Relaxed structures: Fm-3m Ba2MgWO6(111) on P42/mnm SnO2(101)

2 cells of Ba2MgWO6(111) on 2 of SnO2(101), with [1-10] along [10-1]; the film is strained by +0.4% and −3.9% in the plane and +1.1% along its normal. The learned potential PET-MAD placed the film on the substrate, for up to three pairs of terminations. DFT then relaxed up to 6 Å on each side of the interface, with the rest of the substrate held and the rest of the film rigid, and the same atoms of each slab alone.

The interface (16 Ba, 8 Mg, 104 O, 28 Sn and 8 W atoms), relaxed in r2SCAN+rVV10:
164
Lattice="0 5.7317 0 -9.5039 0 0 0 0 50.4" pbc="T T F"
O -8.627 0.989 6.599
O -3.876 0.989 6.599
O -8.009 3.851 6.598
O -3.257 3.851 6.598
Sn -7.309 2.227 7.472
Sn -2.557 2.227 7.472
Sn -9.322 5.092 7.472
Sn -4.57 5.092 7.472
O -6.218 0.513 8.17
O -1.466 0.513 8.17
O -5.663 3.379 8.172
O -0.911 3.379 8.172
O -8.049 2.027 9.353
O -3.297 2.027 9.353
O -8.584 4.892 9.354
O -3.832 4.892 9.354
Sn -7.097 0.357 10.079
Sn -2.345 0.357 10.079
Sn -4.784 3.222 10.08
Sn -0.032 3.222 10.08
O -5.679 1.568 10.9
O -0.927 1.568 10.9
O -6.204 4.433 10.898
O -1.452 4.433 10.898
O -8.052 0.232 11.927
O -3.3 0.232 11.927
O -8.58 3.098 11.927
O -3.828 3.098 11.927
Sn -4.752 1.436 12.739
Sn 0 1.436 12.739
Sn -7.128 4.302 12.739
Sn -2.376 4.302 12.739
O -6.204 2.64 13.552
O -1.452 2.64 13.552
O -5.676 5.506 13.552
O -0.923 5.506 13.552
O -8.58 1.306 14.584
O -3.828 1.306 14.584
O -8.052 4.172 14.584
O -3.3 4.172 14.584
Sn -7.128 2.51 15.396
Sn -2.376 2.51 15.396
Sn -4.752 5.376 15.396
Sn 0 5.376 15.396
O -6.204 0.848 16.209
O -1.452 0.848 16.209
O -5.676 3.714 16.209
O -0.923 3.714 16.209
O -8.052 2.38 17.241
O -3.3 2.38 17.241
O -8.58 5.246 17.241
O -3.828 5.246 17.241
Sn -7.128 0.718 18.053
Sn -2.376 0.718 18.053
Sn -4.752 3.584 18.053
Sn 0 3.584 18.053
O -5.676 1.922 18.866
O -0.923 1.922 18.866
O -6.204 4.788 18.866
O -1.452 4.788 18.866
O -8.02 0.615 19.911
O -3.333 0.613 19.88
O -8.561 3.489 19.899
O -3.873 3.466 19.916
Sn -9.47 1.813 20.682
Sn -4.781 1.783 20.733
Sn -7.104 4.714 20.735
Sn -2.451 4.7 20.686
O -0.961 0.161 21.431
O -1.45 3.04 21.361
O -6.261 3.003 21.459
O -5.647 0.138 21.611
O -8.664 1.661 22.585
O -3.853 1.754 22.583
O -8.09 4.569 22.623
O -3.269 4.573 22.623
Sn -2.225 2.83 23.178
Sn -7.126 2.858 23.273
Sn -0.231 5.663 23.308
Sn -4.724 0.063 23.592
O -1.476 1.245 24.109
O -0.914 4 24.141
O -6.321 1.344 24.204
O -5.722 4.059 24.225
O -4.086 0.786 25.358
Mg -5.039 2.536 25.481
Ba -1.496 2.336 26.506
O -3.924 3.786 26.632
Ba -6.581 5.37 26.576
O -8.708 1.116 26.742
O -8.703 3.804 26.732
O -1.753 5.365 26.718
O -6.34 2.429 26.872
W -8 2.476 27.796
W -3.163 5.09 27.776
O -4.856 5.412 28.631
O -2.615 0.968 28.754
O -0.075 2.467 28.926
Ba -0.005 5.338 28.931
O -7.256 1.099 29.018
O -7.234 3.842 28.995
O -2.495 3.928 28.984
Ba -4.881 2.406 29.053
Mg -6.429 5.33 30.114
Mg -1.629 2.414 30.165
Ba -7.986 2.454 31.324
Ba -3.234 5.32 31.324
O -0.823 0.957 31.389
O -5.571 1.087 31.391
O -3.271 2.449 31.382
O -5.575 3.823 31.389
O -0.819 3.952 31.391
O -8.024 5.314 31.382
W -4.807 2.454 32.513
W -0.055 5.32 32.513
O -8.799 0.956 33.638
O -4.037 1.084 33.634
O -6.34 2.458 33.643
O -4.047 3.822 33.638
O -8.789 3.95 33.634
O -1.588 5.324 33.643
Ba -1.629 2.455 33.701
Ba -6.381 5.321 33.701
Mg -7.974 2.454 34.87
Mg -3.222 5.32 34.87
Ba -4.818 2.454 36.04
Ba -0.066 5.32 36.04
O -7.159 0.957 36.105
O -2.403 1.087 36.107
O -0.104 2.449 36.098
O -2.407 3.823 36.105
O -7.155 3.952 36.107
O -4.856 5.314 36.098
W -1.639 2.454 37.228
W -6.391 5.32 37.228
O -0.869 1.084 38.349
O -5.621 3.95 38.349
O -5.631 0.956 38.353
Ba -7.965 2.455 38.417
O -3.172 2.458 38.358
O -0.879 3.822 38.353
O -7.924 5.324 38.358
Ba -3.213 5.321 38.417
Mg -4.804 2.455 39.609
Mg -0.045 5.321 39.59
Ba -6.368 5.321 40.654
O -4.02 0.954 40.807
Ba -1.647 2.456 40.783
O -4.019 3.952 40.81
O -1.658 5.32 40.769
O -8.701 1.062 40.894
O -6.4 2.453 40.907
O -8.701 3.842 40.887
W -3.159 5.321 41.946
W -8.014 2.456 42.027
O -2.423 0.939 42.959
Ba -4.617 2.457 43.012
O -0.012 2.458 43.034
O -2.419 3.97 42.955
O -4.699 5.316 43.135
O -7.211 1.126 43.222
O -7.212 3.788 43.22
Ba -0.16 5.322 43.15
Mg -6.395 5.323 43.796

The strained slab of Fm-3m Ba2MgWO6(111) alone (16 Ba, 8 Mg, 48 O and 8 W atoms), relaxed in r2SCAN+rVV10:
80
Lattice="0 5.7317 0 -9.5039 0 0 0 0 32" pbc="T T F"
Mg -4.864 2.655 7.044
O -4.041 1.132 7.658
O -6.55 2.65 7.728
Ba -1.6 2.66 7.732
O -4.048 4.178 7.665
O -1.738 5.514 7.83
O -8.836 1.302 7.914
O -8.83 4.009 7.909
Ba -6.623 5.521 7.868
W -3.234 5.523 8.843
W -8.096 2.655 8.914
O -2.545 1.182 9.979
O -2.548 4.134 9.984
O -4.846 5.524 9.965
O -7.231 1.291 10.062
O -0.09 2.659 10.101
O -7.229 4.022 10.059
Ba -0.101 5.522 10.096
Ba -4.882 2.658 10.2
Mg -1.701 2.658 11.283
Mg -6.445 5.523 11.261
O -0.874 1.161 12.519
O -5.622 1.29 12.521
Ba -8.037 2.658 12.454
O -3.323 2.652 12.512
O -5.626 4.027 12.519
O -0.87 4.156 12.521
O -8.075 5.518 12.512
Ba -3.285 5.524 12.454
W -4.858 2.658 13.642
W -0.106 5.524 13.642
O -8.85 1.16 14.767
O -4.088 1.288 14.763
O -6.392 2.662 14.772
Ba -1.68 2.659 14.831
O -4.098 4.026 14.767
O -8.84 4.154 14.763
Ba -6.432 5.525 14.831
O -1.64 5.528 14.772
Mg -8.026 2.658 16
Mg -3.274 5.524 16
O -7.21 1.161 17.234
O -2.454 1.29 17.236
Ba -4.869 2.658 17.17
O -0.155 2.652 17.227
O -2.458 4.027 17.234
O -7.206 4.156 17.236
O -4.907 5.518 17.227
Ba -0.117 5.524 17.17
W -1.69 2.658 18.358
W -6.442 5.524 18.358
O -5.682 1.16 19.483
O -0.92 1.288 19.479
Ba -8.016 2.659 19.546
O -3.224 2.662 19.488
O -0.93 4.026 19.483
O -5.672 4.154 19.479
O -7.976 5.528 19.488
Ba -3.264 5.525 19.546
Mg -4.856 2.659 20.738
Mg -0.096 5.524 20.719
Ba -6.42 5.524 21.784
O -4.071 1.158 21.937
Ba -1.699 2.66 21.912
O -4.07 4.155 21.94
O -1.709 5.524 21.898
O -8.752 1.266 22.024
O -6.451 2.657 22.037
O -8.753 4.046 22.016
W -3.211 5.525 23.076
W -8.066 2.659 23.157
O -2.474 1.143 24.088
Ba -4.668 2.66 24.141
O -2.471 4.174 24.084
O -0.063 2.662 24.163
O -7.263 3.992 24.349
O -4.75 5.52 24.264
Ba -0.212 5.526 24.28
O -7.262 1.33 24.351
Mg -6.446 5.527 24.926
